Relaxed point defects in PbZrO3 (Pbam)

Each is one defect in a periodic cell, named by the atoms that it adds and removes. Nearby atoms may have rearranged, and its site needn't be the most stable one. Unless it was free, the lattice is the bulk crystal's, which may come from another functional.

N in place of one O atom (NO47Pb16Zr16, charge -1), loosely relaxed in r2SCAN:
80
Lattice="-5.9157 0 8.2208 5.9157 0 8.2208 0 11.8262 0" pbc="T T T"
O 0.001 5.911 1.681
N 0.002 11.824 1.694
Zr 1.423 1.474 2.058
Zr -1.424 10.352 2.059
O 0.204 3.109 2.287
O -0.209 8.711 2.283
O 1.791 1.105 4.093
Pb -1.719 1.494 4.125
Pb 1.219 4.373 4.133
O -1.194 4.764 4.104
O 1.193 7.06 4.105
Pb -1.22 7.455 4.137
Pb 1.723 10.337 4.132
O -1.79 10.718 4.092
O 3.077 2.881 5.828
O -3.072 8.94 5.829
O -2.767 2.822 5.933
O 0.183 3.092 5.904
O -0.179 8.737 5.903
O 2.774 8.998 5.932
O -0.001 0.001 6.21
Zr 1.452 1.463 6.2
Zr -1.535 4.445 6.159
Zr 4.371 4.425 6.18
Zr -4.373 7.401 6.181
Zr 1.536 7.381 6.159
Zr -1.452 10.365 6.201
O -2.969 5.904 6.31
O 2.96 5.913 6.31
O -2.957 -0.001 6.541
O -0.003 5.915 6.524
O 2.957 11.823 6.539
Pb -1.798 1.481 8.219
O 1.459 1.825 8.219
O -4.241 1.885 8.207
O -1.318 4.068 8.217
O 4.613 4.101 8.214
Pb 1.141 4.418 8.209
Pb -4.762 4.47 8.211
Pb -1.141 7.41 8.216
Pb 4.761 7.356 8.221
O -4.614 7.72 8.216
O 1.316 7.757 8.217
O 4.245 9.94 8.207
O -1.452 9.999 8.22
Pb 1.797 10.345 8.22
Pb 4.338 1.319 8.394
Pb -4.339 10.505 8.398
O -2.932 0.014 9.865
O 0.002 5.911 9.874
O 2.933 11.81 9.864
O -2.946 5.93 10.125
O 2.948 5.898 10.123
O 0.002 11.824 10.206
Zr 1.426 1.472 10.261
Zr 4.384 4.438 10.269
Zr -1.524 4.464 10.275
Zr -4.383 7.387 10.272
Zr 1.524 7.361 10.276
Zr -1.425 10.353 10.261
O -2.725 2.828 10.526
O 3.185 2.777 10.473
O 0.212 3.114 10.53
O -0.215 8.706 10.531
O 2.723 8.999 10.524
O -3.188 9.05 10.471
O 1.793 1.151 12.339
Pb -1.755 1.546 12.319
O -1.165 4.786 12.331
O 1.166 7.036 12.331
Pb 1.756 10.28 12.323
O -1.792 10.674 12.337
Pb 1.206 4.387 12.363
Pb -1.205 7.438 12.366
O 0.177 3.08 14.138
O -0.169 8.752 14.133
Zr 1.44 1.462 14.385
Zr -1.437 10.363 14.385
O 0 0.001 14.632
O -0.004 5.916 14.727

N in place of one O atom (NO47Pb16Zr16, charge +1), loosely relaxed in r2SCAN:
80
Lattice="-5.9157 0 8.2208 5.9157 0 8.2208 0 11.8262 0" pbc="T T T"
O -0.007 11.805 1.908
Zr 1.393 1.501 2.064
Zr 1.498 7.55 2.092
Zr -1.456 10.352 2.055
O 0.247 3.255 2.175
O -0.312 8.597 2.228
O -1.113 4.845 4.044
O 1.726 1.194 4.115
Pb 1.368 4.489 4.094
O 1.096 7.014 4.069
O -1.831 10.643 4.105
Pb -1.824 1.4 4.21
Pb -1.354 7.405 4.189
Pb 1.709 10.422 4.222
O -2.884 2.896 5.83
O -0.196 8.738 5.938
O 2.772 8.987 5.92
O -3.175 9.006 5.975
O 3.097 2.834 6.056
O 0.041 3.015 6.086
Zr -1.54 4.438 6.099
Zr 1.489 7.39 6.137
Zr 1.359 1.491 6.185
Zr 4.365 4.462 6.227
O -2.933 5.953 6.241
Zr -4.392 7.357 6.203
Zr -1.451 10.344 6.192
O -0.007 11.786 6.203
O 2.945 5.945 6.251
O -2.972 0.036 6.521
O 0.009 5.881 6.512
O 2.932 11.819 6.553
Pb 4.628 7.511 8.033
Pb 4.037 1.374 8.152
O 1.571 1.781 8.243
O -4.299 1.877 8.206
O -1.461 4.17 8.202
Pb -4.58 4.386 8.16
Pb 1.066 4.431 8.156
Pb -1.119 7.438 8.246
O 1.388 7.697 8.204
O -1.661 10.004 8.22
O 4.231 9.965 8.223
Pb -4.145 10.493 8.2
Pb -1.808 1.49 8.332
O 4.688 4.445 8.288
O -4.753 7.411 8.284
Pb 1.752 10.314 8.302
O -3.025 0.001 9.834
O 2.968 0.012 9.888
O 0.104 5.816 9.974
O -0.043 11.8 10.116
N -3.655 5.365 10.197
O 3.16 6.036 10.228
O -2.586 6.402 10.157
Zr 1.359 1.438 10.28
Zr 4.294 4.312 10.308
Zr -1.622 4.456 10.258
Zr 1.565 7.324 10.268
Zr -1.462 10.333 10.286
O -0.255 8.692 10.391
O 2.686 9.071 10.45
O -2.721 2.673 10.456
O 3.044 2.849 10.536
O 0.07 3.014 10.528
O -3.255 9.122 10.513
O 1.736 1.084 12.332
Pb 1.075 4.38 12.335
O -1.365 4.691 12.312
O 1.24 7.274 12.324
Pb 1.699 10.189 12.334
O -1.79 10.698 12.337
Pb -1.741 1.612 12.353
Pb -1.179 7.36 12.418
O 0.065 3.027 14.062
O -0.223 8.736 14.309
Zr 1.388 1.483 14.378
O -0.052 5.95 14.386
Zr -1.452 10.383 14.374
O -0.032 0.014 14.643

N in place of one O atom (NO47Pb16Zr16, charge +3), loosely relaxed in r2SCAN:
80
Lattice="-5.9157 0 8.2208 5.9157 0 8.2208 0 11.8262 0" pbc="T T T"
O -0.005 11.811 1.915
Zr 1.412 1.48 2.064
Zr 1.414 7.641 2.105
O 0.251 3.253 2.199
O -0.342 8.63 2.25
O -1.105 4.845 4.043
O 1.771 1.192 4.11
O 1.093 7 4.053
O -1.852 10.675 4.107
Pb -1.776 1.412 4.165
Pb 1.206 4.381 4.153
Pb -1.394 7.393 4.218
Pb 1.713 10.442 4.225
O -2.791 2.822 5.882
O 0.191 3.143 5.891
O 2.787 8.975 5.919
O 3.138 2.818 6.044
O -0.206 8.746 5.963
O -3.156 8.975 5.961
Zr -1.551 4.429 6.145
Zr 1.485 7.404 6.102
O -0.09 0.052 6.188
Zr 1.375 1.474 6.197
Zr 4.331 4.479 6.175
O -2.986 5.885 6.205
Zr -4.394 7.355 6.238
Zr -1.47 10.354 6.182
O 2.897 5.919 6.301
O -0.021 5.918 6.507
O 2.907 11.821 6.531
O -3.028 11.82 6.572
Pb 4.599 7.518 8.017
Pb 4.071 1.401 8.125
Pb -4.786 4.215 8.089
Pb 1.152 4.506 8.129
O 1.533 1.816 8.225
O -4.308 1.921 8.214
O -1.377 4.123 8.197
Pb -1.064 7.483 8.205
O 1.343 7.711 8.199
O -1.644 9.987 8.219
O 4.232 9.971 8.218
Pb -4.176 10.469 8.21
Pb -1.786 1.436 8.295
O 4.711 4.388 8.284
O -4.743 7.455 8.303
Pb 1.743 10.293 8.312
O -3.037 11.811 9.816
O 2.959 0.032 9.874
O 0.111 5.813 9.968
O -0.053 11.815 10.118
N -3.667 5.393 10.169
O 3.15 6.039 10.21
O -2.682 6.258 10.151
Zr 1.38 1.434 10.267
Zr -1.465 4.315 10.261
Zr 4.268 4.324 10.305
Zr 1.555 7.333 10.271
Zr -1.462 10.346 10.279
Zr 4.434 10.385 10.277
O -0.259 8.694 10.434
O 2.667 9.085 10.444
O -2.678 2.64 10.453
O 3.038 2.858 10.527
O 0.109 3.025 10.55
O -3.25 9.115 10.531
O 1.742 1.102 12.334
O -1.316 4.677 12.316
O 1.229 7.218 12.334
Pb 1.689 10.19 12.335
O -1.805 10.723 12.335
Pb -1.738 1.551 12.357
Pb 1.145 4.457 12.399
Pb -1.143 7.432 12.416
O 0.214 3.163 14.275
O -0.224 8.739 14.261
Zr 1.419 1.445 14.355
O -0.061 5.961 14.447
Zr -1.459 10.394 14.381
O -0.071 0.058 14.643

N in place of one O atom (NO47Pb16Zr16, atomic moments summing to 0.7 μB), loosely relaxed in r2SCAN:
80
Lattice="-5.9157 0 8.2208 5.9157 0 8.2208 0 11.8262 0" pbc="T T T"
O 0.005 5.911 1.685
O -0.005 11.814 1.804
Zr 1.411 1.457 1.993
Zr -1.422 10.347 2.048
O 0.174 3.072 2.277
O -0.194 8.728 2.308
N 1.786 1.002 4.107
Pb -1.741 1.553 4.108
Pb 1.2 4.387 4.105
O -1.184 4.752 4.106
O 1.166 7.019 4.108
Pb -1.214 7.452 4.109
Pb 1.826 10.361 4.11
O -1.754 10.688 4.107
O -2.771 2.823 5.906
O 3.096 2.844 5.873
O 0.174 3.072 5.934
O -0.192 8.731 5.906
O -3.149 9.004 5.906
O 2.731 9.05 5.866
Zr 1.411 1.459 6.22
Zr -1.535 4.448 6.166
Zr 4.368 4.441 6.158
Zr -4.386 7.38 6.172
Zr 1.526 7.381 6.155
Zr -1.422 10.347 6.167
O -2.963 5.909 6.306
O 2.989 5.954 6.29
O -0.006 11.816 6.41
O -2.951 -0.001 6.534
O 0.003 5.913 6.53
O 2.982 0.003 6.598
Pb -1.792 1.442 8.175
O -4.257 1.859 8.179
O -1.344 4.091 8.223
O 4.571 4.09 8.211
Pb -4.768 4.436 8.189
Pb 1.147 4.437 8.248
Pb -1.161 7.355 8.223
Pb 4.754 7.355 8.215
O -4.574 7.746 8.227
O 1.342 7.745 8.209
O -1.642 9.947 8.215
O 4.274 9.946 8.22
Pb -4.124 10.367 8.212
Pb 1.79 10.368 8.225
Pb 4.123 1.444 8.258
O 1.66 1.857 8.256
O -2.932 0.005 9.837
O 0.001 5.91 9.898
O 2.964 11.824 9.9
O 2.951 5.909 10.129
O -2.929 5.954 10.145
O 0.015 11.81 10.094
Zr -1.412 10.359 10.249
Zr 1.418 1.471 10.286
Zr -1.55 4.442 10.275
Zr 4.38 4.448 10.268
Zr -4.392 7.383 10.282
Zr 1.53 7.381 10.264
O 3.145 2.823 10.53
O 0.194 3.112 10.481
O -0.202 8.721 10.495
O 2.765 9.005 10.529
O -2.822 2.846 10.564
O -3.186 9.053 10.567
O 1.779 1.134 12.329
Pb -1.78 1.498 12.326
Pb 1.207 4.4 12.328
O -1.17 4.779 12.327
O 1.17 7.055 12.328
Pb -1.218 7.445 12.33
Pb 1.76 10.286 12.329
O -1.746 10.685 12.328
O 0.194 3.112 14.173
O -0.2 8.722 14.161
Zr 1.418 1.47 14.371
Zr -1.411 10.359 14.407
O 0.014 11.811 14.561
O 0.001 5.911 14.758

N in place of one O atom (NO47Pb16Zr16, charge +2, atomic moments summing to 0.8 μB), loosely relaxed in r2SCAN:
80
Lattice="-5.9157 0 8.2208 5.9157 0 8.2208 0 11.8262 0" pbc="T T T"
O -0.014 11.816 1.914
Zr 1.398 1.494 2.065
Zr 1.47 7.602 2.097
Zr -1.47 10.368 2.057
O 0.243 3.257 2.178
O -0.322 8.613 2.226
O -1.118 4.837 4.048
O 1.751 1.191 4.11
O 1.088 7.01 4.053
O -1.845 10.648 4.106
Pb -1.809 1.414 4.194
Pb 1.245 4.406 4.196
Pb -1.374 7.394 4.194
Pb 1.707 10.436 4.218
O -2.858 2.872 5.854
O 2.765 8.996 5.919
O 3.096 2.841 6.032
O 0.106 3.065 5.96
O -0.215 8.726 5.961
O -3.18 9 5.98
Zr -1.553 4.431 6.135
Zr 1.49 7.399 6.111
Zr 1.364 1.48 6.195
Zr 4.339 4.468 6.199
O -2.939 5.936 6.221
Zr -4.389 7.352 6.227
Zr -1.463 10.348 6.184
O -0.032 11.811 6.193
O 2.94 5.952 6.256
O -2.989 0.022 6.542
O 2.929 0.003 6.544
O 0.021 5.877 6.487
Pb 4.617 7.531 8.044
Pb -4.73 4.25 8.104
Pb 4.052 1.38 8.156
O 1.552 1.804 8.234
O -4.32 1.882 8.207
O -1.392 4.148 8.202
Pb 1.109 4.47 8.153
Pb -1.082 7.485 8.21
O 1.37 7.697 8.197
O -1.654 10.001 8.219
O 4.226 9.966 8.22
Pb -4.16 10.476 8.201
Pb -1.796 1.457 8.34
O 4.693 4.411 8.28
O -4.75 7.43 8.296
Pb 1.746 10.296 8.303
O -3.031 11.823 9.826
O 2.961 0.024 9.877
O 0.127 5.808 9.977
O -0.062 11.822 10.108
N -3.616 5.43 10.19
O 3.167 6.046 10.217
O -2.594 6.356 10.163
Zr 1.362 1.441 10.278
Zr 4.279 4.319 10.308
Zr -1.534 4.397 10.262
Zr 1.562 7.328 10.271
Zr -1.457 10.334 10.286
O -2.701 2.665 10.438
O -0.249 8.696 10.396
O 2.68 9.079 10.44
O 3.041 2.852 10.535
O 0.085 3.023 10.542
O -3.249 9.132 10.516
O 1.735 1.092 12.332
Pb -1.752 1.595 12.346
O -1.337 4.674 12.312
O 1.243 7.271 12.33
Pb 1.69 10.174 12.334
O -1.798 10.715 12.335
Pb 1.113 4.404 12.387
Pb -1.153 7.384 12.442
O 0.134 3.089 14.181
O -0.236 8.725 14.294
Zr 1.396 1.452 14.367
O -0.039 5.935 14.392
Zr -1.459 10.386 14.374
O -0.043 0.016 14.64
